Relaxed crystal structures

Cs8AlO4 (I-42m), relaxed in r2SCAN:
{"group": "I-42m", "cell": {"a": 14.699, "c": 6.373}, "sites": [["Cs", "8f", 0.2407, 0, 0], ["Cs", "8i", 0.1237, 0.1237, 0.452], ["Al", "2a", 0, 0, 0], ["O", "8i", 0.0704, 0.0704, 0.8361]]}

Cs8AlO4 (I4/mcm), relaxed in r2SCAN:
{"group": "I4/mcm", "cell": {"a": 14.981, "c": 12.387}, "sites": [["Al", "4b", 0, 0.5, 0.25], ["O", "16l", 0.0684, 0.5684, 0.1639], ["Cs", "16j", 0.2661, 0, 0.25], ["Cs", "8h", 0.1653, 0.6653, 0], ["Cs", "8h", 0.5836, 0.0836, 0]]}

Cs8AlO4 (Ibam), relaxed in r2SCAN:
{"group": "Ibam", "cell": {"a": 11.377, "b": 18.528, "c": 12.404}, "sites": [["Cs", "8f", 0.305, 0, 0.25], ["Cs", "8g", 0, 0.1893, 0.25], ["Cs", "8j", 0.1103, 0.0684, 0], ["Cs", "8j", 0.2215, 0.868, 0], ["Al", "4a", 0, 0, 0.25], ["O", "16k", 0.0905, 0.0554, 0.3356]]}

K6AlAs2 (Ibam), relaxed in r2SCAN:
{"group": "Ibam", "cell": {"a": 12.806, "b": 20.721, "c": 6.606}, "sites": [["Al", "4a", 0, 0, 0.25], ["As", "8j", 0.1052, 0.0655, 0], ["K", "8j", 0.8376, 0.0946, 0], ["K", "8j", 0.3642, 0.0855, 0], ["K", "8j", 0.1101, 0.2246, 0]]}

K4NaAlP2 (Ibam), relaxed in r2SCAN:
{"group": "Ibam", "cell": {"a": 6.738, "b": 26.988, "c": 6.318}, "sites": [["Al", "4a", 0, 0, 0.25], ["Na", "4b", 0.5, 0, 0.25], ["P", "8j", 0.1972, 0.0486, 0], ["K", "8j", 0.7475, 0.0924, 0], ["K", "8j", 0.2416, 0.1888, 0]]}

Sr2AlRhO6 (Fm-3m), relaxed in PBEsol:
{"group": "Fm-3m", "cell": {"a": 7.655}, "sites": [["Sr", "8c", 0.25, 0.25, 0.25], ["Al", "4b", 0.5, 0.5, 0.5], ["Rh", "4a", 0, 0, 0], ["O", "24e", 0.2539, 0, 0]]}

Sr2CuAlO5 (Ima2), relaxed in r2SCAN:
{"group": "Ima2", "cell": {"a": 15.142, "b": 5.702, "c": 5.386}, "sites": [["Sr", "8c", 0.1109, -0.0208, 0], ["Cu", "4a", 0, 0, 0.5045], ["Al", "4b", 0.25, 0.0788, 0.4698], ["O", "8c", 1.0092, 0.2469, 0.2522], ["O", "8c", 0.1477, 0.941, 0.5195], ["O", "4b", 0.25, 0.3342, 0.6548]]}

Sr3LaCu2Al2O10 (P21), relaxed in r2SCAN:
{"group": "P2_1", "cell": {"a": 5.49, "b": 5.254, "c": 16.34, "beta": 89.69}, "sites": [["La", "2a", 0.7276, -0.0005, 0.8564], ["Sr", "2a", 0.2622, 0.5023, 0.8598], ["Sr", "2a", 0.2354, 0.5, 0.3661], ["Sr", "2a", 0.7659, 0.0005, 0.3632], ["Cu", "2a", 0.7488, 0.5022, 0.7436], ["Cu", "2a", 0.2452, 0.0027, 0.7432], ["Al", "2a", 0.8232, 0.463, -0.0007], ["Al", "2a", 0.3242, 0.962, 0.5002], ["O", "2a", 0.9931, 0.2492, 0.7587], ["O", "2a", -0.0052, 0.7549, 0.7576], ["O", "2a", 0.497, 0.7472, 0.2525], ["O", "2a", 0.5025, 0.2529, 0.2541], ["O", "2a", 0.7031, 0.534, 0.9033], ["O", "2a", 0.3167, 0.0166, 0.9061], ["O", "2a", 0.1981, 0.018, 0.4034], ["O", "2a", 0.7998, 0.5212, 0.4024], ["O", "2a", 0.1075, 0.6293, 0.005], ["O", "2a", 0.6052, 0.1309, 0.4989]]}

Ca3NdCu2Al2O10 (P21), relaxed in r2SCAN:
{"group": "P2_1", "cell": {"a": 5.441, "b": 5.153, "c": 15.481, "beta": 89.79}, "sites": [["Nd", "2a", 0.7237, 0.0013, 0.8552], ["Ca", "2a", 0.2737, 0.4989, 0.8538], ["Ca", "2a", 0.2216, 0.4923, 0.366], ["Ca", "2a", 0.7779, -0.0067, 0.3625], ["Cu", "2a", 0.7502, 0.502, 0.7405], ["Cu", "2a", 0.246, 0.0022, 0.7416], ["Al", "2a", 0.8212, 0.4615, 0.0003], ["Al", "2a", 0.3216, 0.9626, 0.5002], ["O", "2a", 0.9996, 0.2561, 0.7606], ["O", "2a", 0.9938, 0.7566, 0.7595], ["O", "2a", 0.4896, 0.7414, 0.261], ["O", "2a", 0.5086, 0.2454, 0.2605], ["O", "2a", 0.6805, 0.5316, 0.9025], ["O", "2a", 0.3104, 0.0352, 0.9004], ["O", "2a", 0.181, 0.0378, 0.4026], ["O", "2a", 0.8172, 0.5401, 0.4018], ["O", "2a", 0.1169, 0.6174, -0.0007], ["O", "2a", 0.6157, 0.12, 0.4991]]}

Sr2AlRhO6 (Cm), relaxed in r2SCAN:
{"group": "Cm", "cell": {"a": 9.496, "b": 5.461, "c": 13.654, "beta": 91.43}, "sites": [["Sr", "2a", 0, 0, 0], ["Sr", "2a", 0.0004, 0, 0.3049], ["Sr", "2a", 0.3218, 0, 0.8166], ["Sr", "2a", 0.3386, 0, 0.4791], ["Sr", "2a", 0.6619, 0, 0.6478], ["Sr", "2a", 0.6672, 0, 0.1578], ["Al", "2a", 0.3301, 0, 0.2532], ["Al", "2a", 0.661, 0, 0.9033], ["Al", "2a", 0.6679, 0, 0.3895], ["Rh", "2a", 0.0084, 0, 0.5548], ["Rh", "2a", 0.3375, 0, 0.0604], ["Rh", "2a", 0.9852, 0, 0.7485], ["O", "2a", 0.1531, 0, 0.664], ["O", "2a", 0.1768, 0, 0.1447], ["O", "2a", 0.494, 0, 0.3269], ["O", "2a", 0.5157, 0, 0.9944], ["O", "2a", 0.8003, 0, 0.8088], ["O", "2a", 0.8499, 0, 0.4678], ["O", "4b", 0.0584, 0.2551, 0.8337], ["O", "4b", 0.1049, 0.2577, 0.4866], ["O", "4b", 0.2421, 0.25, 0.3162], ["O", "4b", 0.2583, 0.2547, 0.9752], ["O", "4b", 0.409, 0.234, 0.1555], ["O", "4b", 0.4193, 0.2625, 0.6457]]}

Sr2AlRhO6 (P63mc), relaxed in r2SCAN:
{"group": "P6_3mc", "cell": {"a": 5.502, "c": 9.204}, "sites": [["Sr", "2a", 0, 0, 0], ["Sr", "2b", "1/3", "2/3", 0.2361], ["Rh", "2b", "1/3", "2/3", 0.5955], ["Al", "2b", "1/3", "2/3", 0.8715], ["O", "6c", 0.4967, 0.5033, -0.0242], ["O", "6c", 0.1778, 0.8222, 0.7302]]}

Sr2AlRhO6 (P63/mmc), relaxed in r2SCAN:
{"group": "P6_3/mmc", "cell": {"a": 5.455, "c": 18.218}, "sites": [["Sr", "2a", 0, 0, 0], ["Sr", "4f", "1/3", "2/3", 0.1196], ["Sr", "2d", "2/3", "1/3", 0.25], ["Al", "4f", "2/3", "1/3", 0.053], ["Rh", "4e", 0, 0, 0.1779], ["O", "6g", 0.5, 0, 0], ["O", "12k", 0.8285, 0.1715, 0.1211], ["O", "6h", 0.1587, 0.8413, 0.25]]}
